Relaxed structures from a DFT study of the gas-phase oxidative addition Ru(CH2CHCHCH2)(CO)2 + HCl → RuH(CH2CHCHCH2)Cl(CO)2

They can include metastable forms and fragments. Learned potentials proposed many of the starting structures.

A free molecule (6 C, 1 Cl, 7 H, 2 O and 1 Ru atoms, singlet), relaxed in ωB97X-D3(BJ):
17
pbc="F F F"
Ru 0.357 -0.024 0.531
C -1.037 -1.346 -0.634
H -0.99 -2.429 -0.502
H -1.985 -0.877 -0.364
C -0.11 -0.737 -1.481
H 0.641 -1.326 -2.013
C 0.014 0.707 -1.499
H 0.852 1.147 -2.044
C -0.795 1.485 -0.669
H -1.809 1.192 -0.391
H -0.565 2.548 -0.566
C 1.194 1.354 1.577
O 1.666 2.194 2.177
C 0.959 -1.498 1.608
O 1.29 -2.39 2.227
Cl -1.5 0.152 2.129
H 1.819 -0.152 -0.088

The reactants' complex (6 C, 1 Cl, 7 H, 2 O and 1 Ru atoms, singlet), relaxed in ωB97X-D3(BJ):
17
pbc="F F F"
Ru 0.025 0.614 -0.02
C 0.685 -0.851 -1.367
H -0.138 -1.464 -1.751
H 1.406 -0.582 -2.146
C 1.235 -1.177 -0.06
H 2.307 -1.197 0.154
C 0.293 -1.312 0.983
H 0.65 -1.362 2.018
C -1.1 -1.126 0.687
H -1.777 -1.069 1.545
H -1.534 -1.628 -0.183
C -1.397 1.348 -1.033
O -2.245 1.674 -1.733
C 1.355 1.841 -0.599
O 2.166 2.559 -0.976
Cl -0.325 1.828 2.21
H -1.605 1.902 2.271
